Relaxed surfaces of FeWO4 (P2/c)

Miller indices refer to the conventional cell with roughly a = 4.7 Å, b = 5.7 Å, c = 5.0 Å, beta = 90.0°. A slab's termination, or an adsorbate's site, needn't be the most stable one. Unless it was free, the lattice is the bulk crystal's, which may come from another functional.

A (010) slab with O added as an adsorbate (8 Fe, 33 O and 8 W atoms, net moment 0.6 μB), relaxed in r2SCAN with the first 30 atoms held:
49
Lattice="4.941 0 0 -0.111 9.3474 0 0 0 24.7336" pbc="T T F"
O 4.588 1.207 6.118
O 2.768 3.466 6.118
O 4.533 5.881 6.118
O 2.712 8.14 6.118
Fe 1.235 0 6.527
Fe 1.18 4.674 6.527
W 3.678 2.337 7.165
W 3.622 7.011 7.165
O 2.158 1.305 7.668
O 0.258 3.369 7.668
O 2.102 5.979 7.668
O 0.202 8.043 7.668
O 4.597 1.319 8.865
O 2.759 3.355 8.865
O 4.541 5.992 8.865
O 2.703 8.029 8.865
W 1.208 2.337 9.308
W 1.152 7.011 9.308
Fe 3.706 0 10.156
Fe 3.65 4.674 10.156
O 1.956 1.145 10.422
O 0.46 3.529 10.422
O 1.9 5.819 10.422
O 0.404 8.203 10.422
O 4.426 1.145 11.811
O 2.93 3.529 11.811
O 4.37 5.819 11.811
O 2.875 8.203 11.811
Fe 1.235 0 12.077
Fe 1.18 4.674 12.077
W 3.762 2.393 12.941
W 3.614 7.02 12.964
O 2.226 1.278 13.322
O 0.409 3.31 13.332
O 0.21 8.038 13.268
O 2.054 5.935 13.382
O 4.658 5.795 14.343
O 4.775 1.239 14.507
O 2.923 3.293 14.602
O 2.79 7.84 14.634
W 1.407 2.185 15.047
W 1.153 6.687 15.26
Fe 3.789 9.188 15.533
Fe 4.021 4.718 15.833
O 0.495 8.243 15.92
O 2.483 5.713 16.045
O 2.329 1.066 16.063
O 0.49 3.261 16.115
O 0.202 5.89 16.695

A (010) slab (8 Fe, 32 O and 8 W atoms), relaxed in r2SCAN with the first 30 atoms held:
48
Lattice="4.941 0 0 -0.111 9.3474 0 0 0 24.7336" pbc="T T F"
O 4.588 1.207 6.118
O 2.768 3.466 6.118
O 4.533 5.881 6.118
O 2.712 8.14 6.118
Fe 1.235 0 6.527
Fe 1.18 4.674 6.527
W 3.678 2.337 7.165
W 3.622 7.011 7.165
O 2.158 1.305 7.668
O 0.258 3.369 7.668
O 2.102 5.979 7.668
O 0.202 8.043 7.668
O 4.597 1.319 8.865
O 2.759 3.355 8.865
O 4.541 5.992 8.865
O 2.703 8.029 8.865
W 1.208 2.337 9.308
W 1.152 7.011 9.308
Fe 3.706 0 10.156
Fe 3.65 4.674 10.156
O 1.956 1.145 10.422
O 0.46 3.529 10.422
O 1.9 5.819 10.422
O 0.404 8.203 10.422
O 4.426 1.145 11.811
O 2.93 3.529 11.811
O 4.37 5.819 11.811
O 2.875 8.203 11.811
Fe 1.235 0 12.077
Fe 1.18 4.674 12.077
W 3.683 2.342 12.925
W 3.627 7.016 12.925
O 2.138 1.343 13.378
O 0.3 3.376 13.357
O 2.082 6.017 13.378
O 0.244 8.05 13.356
O 4.64 1.336 14.57
O 2.741 3.399 14.565
O 4.585 6.009 14.569
O 2.685 8.072 14.564
W 1.222 2.369 15.069
W 1.167 7.042 15.069
Fe 3.715 0.03 15.705
Fe 3.662 4.704 15.704
O 2.129 1.241 16.12
O 0.311 3.501 16.113
O 2.073 5.916 16.122
O 0.252 8.174 16.112

A (010) slab with OH added as an adsorbate (8 Fe, 1 H, 33 O and 8 W atoms, net moment 0.7 μB), relaxed in r2SCAN with the first 30 atoms held:
50
Lattice="4.941 0 0 -0.111 9.3474 0 0 0 24.7336" pbc="T T F"
O 4.588 1.207 6.118
O 2.768 3.466 6.118
O 4.533 5.881 6.118
O 2.712 8.14 6.118
Fe 1.235 0 6.527
Fe 1.18 4.674 6.527
W 3.678 2.337 7.165
W 3.622 7.011 7.165
O 2.158 1.305 7.668
O 0.258 3.369 7.668
O 2.102 5.979 7.668
O 0.202 8.043 7.668
O 4.597 1.319 8.865
O 2.759 3.355 8.865
O 4.541 5.992 8.865
O 2.703 8.029 8.865
W 1.208 2.337 9.308
W 1.152 7.011 9.308
Fe 3.706 0 10.156
Fe 3.65 4.674 10.156
O 1.956 1.145 10.422
O 0.46 3.529 10.422
O 1.9 5.819 10.422
O 0.404 8.203 10.422
O 4.426 1.145 11.811
O 2.93 3.529 11.811
O 4.37 5.819 11.811
O 2.875 8.203 11.811
Fe 1.235 0 12.077
Fe 1.18 4.674 12.077
W 3.636 2.312 12.941
W 3.663 7.03 12.933
O 2.074 1.316 13.338
O 2.1 5.986 13.327
O 0.288 8.03 13.337
O 0.243 3.336 13.352
O 4.607 5.969 14.536
O 4.529 1.282 14.584
O 2.688 3.349 14.562
O 2.762 8.041 14.602
W 1.132 2.345 15.049
W 1.222 6.971 15.042
Fe 3.658 4.66 15.689
Fe 3.703 0.023 15.907
O 1.96 1.175 16.058
O 0.262 3.486 16.11
O 2.098 5.829 16.096
O 0.36 8.087 16.083
O 3.9 0.313 17.678
H 4.598 9.321 18.075

A (010) slab with OH added as an adsorbate (8 Fe, 1 H, 33 O and 8 W atoms, net moment 0.5 μB), relaxed in r2SCAN with the first 30 atoms held:
50
Lattice="4.941 0 0 -0.111 9.3474 0 0 0 24.7336" pbc="T T F"
O 4.588 1.207 6.118
O 2.768 3.466 6.118
O 4.533 5.881 6.118
O 2.712 8.14 6.118
Fe 1.235 0 6.527
Fe 1.18 4.674 6.527
W 3.678 2.337 7.165
W 3.622 7.011 7.165
O 2.158 1.305 7.668
O 0.258 3.369 7.668
O 2.102 5.979 7.668
O 0.202 8.043 7.668
O 4.597 1.319 8.865
O 2.759 3.355 8.865
O 4.541 5.992 8.865
O 2.703 8.029 8.865
W 1.208 2.337 9.308
W 1.152 7.011 9.308
Fe 3.706 0 10.156
Fe 3.65 4.674 10.156
O 1.956 1.145 10.422
O 0.46 3.529 10.422
O 1.9 5.819 10.422
O 0.404 8.203 10.422
O 4.426 1.145 11.811
O 2.93 3.529 11.811
O 4.37 5.819 11.811
O 2.875 8.203 11.811
Fe 1.235 0 12.077
Fe 1.18 4.674 12.077
W 3.69 2.332 12.945
W 3.558 6.971 12.936
O 2.15 1.318 13.34
O 1.979 6 13.34
O 0.311 3.377 13.372
O 0.15 8.037 13.352
O 2.681 3.483 14.419
O 2.561 8.053 14.523
O 4.597 1.439 14.612
O 4.421 5.998 14.6
W 1.006 7.08 15.054
W 1.222 2.53 15.184
Fe 3.608 0.073 15.546
Fe 3.407 4.656 15.808
O 1.967 1.101 15.992
O 0.066 3.58 16.064
O 1.921 5.998 16.123
O 0.107 8.209 16.086
O 2.351 3.405 16.898
H 2.884 2.705 17.286

A (010) slab (8 Fe, 32 O and 8 W atoms), relaxed in HSE06+D4 with the first 30 atoms held:
48
Lattice="4.941 0 0 -0.111 9.3474 0 0 0 24.7336" pbc="T T F"
O 4.588 1.207 6.118
O 2.768 3.466 6.118
O 4.533 5.881 6.118
O 2.712 8.14 6.118
Fe 1.235 0 6.527
Fe 1.18 4.674 6.527
W 3.678 2.337 7.165
W 3.622 7.011 7.165
O 2.158 1.305 7.668
O 0.258 3.369 7.668
O 2.102 5.979 7.668
O 0.202 8.043 7.668
O 4.597 1.319 8.865
O 2.759 3.355 8.865
O 4.541 5.992 8.865
O 2.703 8.029 8.865
W 1.208 2.337 9.308
W 1.152 7.011 9.308
Fe 3.706 0 10.156
Fe 3.65 4.674 10.156
O 1.956 1.145 10.422
O 0.46 3.529 10.422
O 1.9 5.819 10.422
O 0.404 8.203 10.422
O 4.426 1.145 11.811
O 2.93 3.529 11.811
O 4.37 5.819 11.811
O 2.875 8.203 11.811
Fe 1.235 0 12.077
Fe 1.18 4.674 12.077
W 3.678 2.337 12.906
W 3.622 7.011 12.906
O 2.144 1.335 13.366
O 0.271 3.339 13.366
O 2.088 6.009 13.366
O 0.216 8.013 13.366
O 4.637 1.309 14.54
O 2.719 3.364 14.54
O 4.582 5.983 14.54
O 2.663 8.038 14.54
W 1.208 2.337 15.044
W 1.152 7.011 15.044
Fe 3.706 0 15.678
Fe 3.65 4.674 15.678
O 2.096 1.221 16.097
O 0.319 3.452 16.097
O 2.041 5.895 16.097
O 0.263 8.126 16.097

A (010) slab with OH added as an adsorbate (8 Fe, 1 H, 33 O and 8 W atoms, net moment 1 μB), relaxed in HSE06+D4 with the first 30 atoms held:
50
Lattice="4.941 0 0 -0.111 9.3474 0 0 0 24.7336" pbc="T T F"
O 4.588 1.207 6.118
O 2.768 3.466 6.118
O 4.533 5.881 6.118
O 2.712 8.14 6.118
Fe 1.235 0 6.527
Fe 1.18 4.674 6.527
W 3.678 2.337 7.165
W 3.622 7.011 7.165
O 2.158 1.305 7.668
O 0.258 3.369 7.668
O 2.102 5.979 7.668
O 0.202 8.043 7.668
O 4.597 1.319 8.865
O 2.759 3.355 8.865
O 4.541 5.992 8.865
O 2.703 8.029 8.865
W 1.208 2.337 9.308
W 1.152 7.011 9.308
Fe 3.706 0 10.156
Fe 3.65 4.674 10.156
O 1.956 1.145 10.422
O 0.46 3.529 10.422
O 1.9 5.819 10.422
O 0.404 8.203 10.422
O 4.426 1.145 11.811
O 2.93 3.529 11.811
O 4.37 5.819 11.811
O 2.875 8.203 11.811
Fe 1.235 0 12.077
Fe 1.18 4.674 12.077
W 3.635 2.31 12.909
W 3.661 7.031 12.9
O 2.101 1.347 13.339
O 2.116 6.02 13.35
O 0.265 8.016 13.327
O 0.23 3.312 13.374
O 4.618 5.979 14.525
O 4.535 1.286 14.586
O 2.672 3.369 14.554
O 2.751 8.062 14.592
W 1.139 2.375 15.031
W 1.208 6.982 15.02
Fe 3.648 4.682 15.688
Fe 3.676 0.04 15.822
O 1.969 1.184 16.012
O 0.35 8.122 16.025
O 0.283 3.476 16.115
O 2.064 5.876 16.103
O 3.822 0.203 17.608
H 4.513 9.19 17.993
